Relaxed structures: P63/mmc PtSb(10-10) on P4/nmm LaCuOS(001)

4 cells of PtSb(10-10) on 6 of LaCuOS(001), with [0001] along [110]; the film is strained by +1.6% and +1.1% in the plane and −1.3% along its normal. The learned potential PET-MAD placed the film on the substrate, for up to three pairs of terminations. DFT then relaxed up to 6 Å on each side of the interface, with the rest of the substrate held and the rest of the film rigid, and the same atoms of each slab alone.

The interface (36 Cu, 36 La, 36 O, 32 Pt, 36 S and 32 Sb atoms), relaxed in r2SCAN+rVV10:
208
Lattice="3.9645 3.9645 0 -11.8935 11.8935 0 0 0 53.76" pbc="T T F"
Cu -0.006 3.955 7.419
Cu -3.971 7.919 7.419
Cu -0.006 7.919 7.419
Cu -7.935 11.884 7.419
Cu -3.971 11.884 7.419
Cu -7.935 15.848 7.419
S 0.002 1.972 8.204
S -3.963 5.936 8.204
S 0.002 5.936 8.204
S -7.927 9.901 8.204
S -3.963 9.901 8.204
S -7.927 13.865 8.204
La -1.98 3.966 9.956
La 1.985 3.966 9.956
La -5.944 7.93 9.956
La -1.98 7.93 9.956
La -9.909 11.895 9.956
La -5.944 11.895 9.956
O 0.003 0 11.195
O -1.981 1.983 11.213
O 1.984 1.983 11.213
O -3.962 3.965 11.195
O 0.003 3.965 11.195
O -5.945 5.948 11.213
O -1.981 5.948 11.213
O -7.926 7.929 11.195
O -3.962 7.929 11.195
O -9.91 9.912 11.213
O -5.945 9.912 11.213
O -7.926 11.894 11.195
La 0.002 1.982 12.474
La -3.963 5.947 12.474
La 0.002 5.947 12.474
La -7.927 9.911 12.474
La -3.963 9.911 12.474
La -7.927 13.876 12.474
S -1.982 3.965 14.067
S 1.982 3.965 14.067
S -5.947 7.929 14.067
S -1.982 7.929 14.067
S -9.911 11.893 14.067
S -5.947 11.893 14.067
Cu 0 0 15.415
Cu -1.982 1.982 15.415
Cu 1.982 1.982 15.415
Cu -3.965 3.965 15.415
Cu 0 3.965 15.415
Cu -5.947 5.947 15.415
Cu -1.982 5.947 15.415
Cu -7.929 7.929 15.415
Cu -3.965 7.929 15.415
Cu -9.911 9.911 15.415
Cu -5.947 9.911 15.415
Cu -7.929 11.893 15.415
S 0 1.982 16.762
S -3.964 5.947 16.762
S 0 5.947 16.762
S -7.929 9.911 16.762
S -3.964 9.911 16.762
S -7.929 13.876 16.762
La -1.982 3.965 18.381
La 1.982 3.965 18.381
La -5.947 7.929 18.381
La -1.982 7.929 18.381
La -9.911 11.893 18.381
La -5.947 11.893 18.381
O 0 0 19.647
O -1.982 1.982 19.647
O 1.982 1.982 19.647
O -3.965 3.965 19.647
O 0 3.965 19.647
O -5.947 5.947 19.647
O -1.982 5.947 19.647
O -7.929 7.929 19.647
O -3.965 7.929 19.647
O -9.911 9.911 19.647
O -5.947 9.911 19.647
O -7.929 11.893 19.647
La 0 1.982 20.913
La -3.964 5.947 20.913
La 0 5.947 20.913
La -7.929 9.911 20.913
La -3.964 9.911 20.913
La -7.929 13.876 20.913
S -1.982 3.965 22.531
S 1.982 3.965 22.531
S -5.947 7.929 22.531
S -1.982 7.929 22.531
S -9.911 11.893 22.531
S -5.947 11.893 22.531
Cu 0 0 23.879
Cu -1.982 1.982 23.879
Cu 1.982 1.982 23.879
Cu -3.965 3.965 23.879
Cu 0 3.965 23.879
Cu -5.947 5.947 23.879
Cu -1.982 5.947 23.879
Cu -7.929 7.929 23.879
Cu -3.965 7.929 23.879
Cu -9.911 9.911 23.879
Cu -5.947 9.911 23.879
Cu -7.929 11.893 23.879
S 0 1.982 25.227
S -3.964 5.947 25.227
S 0 5.947 25.227
S -7.929 9.911 25.227
S -3.964 9.911 25.227
S -7.929 13.876 25.227
La -5.948 7.914 26.836
La -5.962 11.891 26.83
La 2 3.946 26.891
La -1.957 3.972 26.858
La -1.984 7.944 26.854
La -9.936 11.889 26.892
O -1.955 1.989 28.12
O -3.954 3.988 28.084
O 0.022 3.964 28.121
O -1.972 5.97 28.107
O -3.974 7.935 28.111
O -5.942 9.895 28.077
O -1.995 9.915 28.144
O -7.936 11.883 28.082
O -3.972 11.867 28.07
O -5.968 13.854 28.113
O -9.919 13.862 28.181
O -7.941 15.842 28.177
La -7.914 9.88 29.334
La -0.001 1.976 29.449
La -3.971 5.969 29.366
La 0.03 5.966 29.368
La -4.004 9.927 29.407
La -7.919 13.82 29.452
S -1.971 4.086 30.827
S -9.831 11.726 30.913
S 1.914 3.978 31.006
S -2.003 7.95 30.978
S -6.006 11.757 31.012
S -6.052 8.003 31.143
Cu -9.45 9.785 32.072
Cu -1.823 5.913 32.159
Cu -5.946 6.004 32.178
Cu -6.766 9.814 32.469
Cu -1.724 3.405 32.843
Cu -10.099 12.716 32.798
Sb 1.693 4.688 33.404
Sb -4.381 10.652 33.538
Sb -7.566 13.557 33.578
Sb -1.388 7.828 33.762
Pt -8.713 9.139 34.545
Pt -0.829 5.131 34.602
Pt 0.11 0.203 34.696
Pt 1.99 2.276 34.844
Pt -5.879 6.311 34.831
Pt -6.886 11.217 34.757
Pt -3.86 8.236 34.889
Pt -2.984 3.293 34.957
Sb -0.46 2.742 35.85
Sb -6.341 8.752 35.833
Sb -9.367 11.603 35.819
Sb -3.314 5.774 35.877
Sb -5.848 12.242 37.025
Sb 3.024 3.263 37.11
Sb -0.02 6.154 37.111
Sb -2.874 9.284 37.152
Pt -1.444 1.769 38.245
Pt -5.387 9.758 38.237
Pt -10.354 10.71 38.239
Pt -8.346 12.658 38.229
Pt 0.54 3.737 38.255
Pt -4.37 4.759 38.27
Pt -2.431 6.777 38.252
Pt -7.366 7.781 38.255
Sb 1.049 1.294 39.398
Sb -1.925 4.268 39.398
Sb -4.898 7.241 39.398
Sb -7.871 10.215 39.398
Sb 1.544 4.763 40.616
Sb -1.429 7.737 40.616
Sb -4.403 10.71 40.616
Sb -7.376 13.683 40.616
Pt 0.051 0.3 41.769
Pt 2.043 2.288 41.77
Pt -2.922 3.273 41.769
Pt -0.93 5.261 41.77
Pt -5.896 6.246 41.769
Pt -3.904 8.234 41.77
Pt -8.869 9.22 41.769
Pt -6.877 11.208 41.77
Sb -0.44 2.777 42.894
Sb -3.414 5.751 42.894
Sb -6.387 8.724 42.894
Sb -9.361 11.698 42.894
Sb 3.029 3.273 44.207
Sb 0.055 6.247 44.207
Sb -2.918 9.22 44.207
Sb -5.892 12.193 44.207
Pt -1.426 1.795 45.2
Pt 0.54 3.756 45.201
Pt -4.4 4.768 45.2
Pt -2.433 6.73 45.201
Pt -7.373 7.742 45.2
Pt -5.406 9.703 45.201
Pt -10.346 10.715 45.2
Pt -8.38 12.676 45.201
Sb 1.046 1.289 46.385
Sb -1.927 4.263 46.385
Sb -4.901 7.236 46.385
Sb -7.874 10.21 46.385

The strained slab of P63/mmc PtSb(10-10) alone (32 Pt and 32 Sb atoms), relaxed in r2SCAN+rVV10:
64
Lattice="3.9645 3.9645 0 -11.8935 11.8935 0 0 0 25.92" pbc="T T F"
Sb 1.547 4.747 6.627
Sb -1.426 7.72 6.628
Sb -4.4 10.693 6.629
Sb -7.373 13.667 6.628
Pt 0.054 0.279 7.786
Pt 2.049 2.277 7.787
Pt -2.919 3.252 7.786
Pt -0.924 5.25 7.787
Pt -5.893 6.225 7.786
Pt -3.898 8.223 7.788
Pt -8.867 9.199 7.787
Pt -6.871 11.197 7.788
Sb -0.435 2.765 8.76
Sb -3.408 5.738 8.76
Sb -6.382 8.711 8.76
Sb -9.355 11.686 8.76
Sb 3.035 3.261 10.105
Sb 0.061 6.234 10.105
Sb -2.912 9.208 10.105
Sb -5.886 12.181 10.105
Pt -1.418 1.781 11.209
Pt 0.55 3.752 11.209
Pt -4.391 4.754 11.209
Pt -2.424 6.724 11.209
Pt -7.364 7.728 11.209
Pt -5.397 9.698 11.209
Pt -10.338 10.701 11.209
Pt -8.371 12.672 11.209
Sb 1.053 1.28 12.352
Sb -1.92 4.253 12.352
Sb -4.893 7.227 12.352
Sb -7.867 10.2 12.352
Sb 1.549 4.749 13.571
Sb -1.425 7.722 13.571
Sb -4.398 10.696 13.571
Sb -7.372 13.669 13.571
Pt 0.056 0.285 14.724
Pt 2.048 2.273 14.725
Pt -2.918 3.259 14.724
Pt -0.926 5.247 14.725
Pt -5.891 6.232 14.724
Pt -3.899 8.22 14.725
Pt -8.865 9.205 14.724
Pt -6.872 11.193 14.725
Sb -0.436 2.763 15.849
Sb -3.409 5.737 15.849
Sb -6.383 8.71 15.849
Sb -9.356 11.683 15.849
Sb 3.033 3.259 17.162
Sb 0.06 6.232 17.162
Sb -2.914 9.206 17.162
Sb -5.887 12.179 17.162
Pt -1.422 1.781 18.154
Pt 0.545 3.742 18.156
Pt -4.395 4.754 18.154
Pt -2.428 6.715 18.156
Pt -7.368 7.727 18.154
Pt -5.402 9.689 18.156
Pt -10.342 10.701 18.154
Pt -8.375 12.662 18.156
Sb 1.05 1.275 19.34
Sb -1.923 4.248 19.34
Sb -4.896 7.222 19.34
Sb -7.87 10.195 19.34
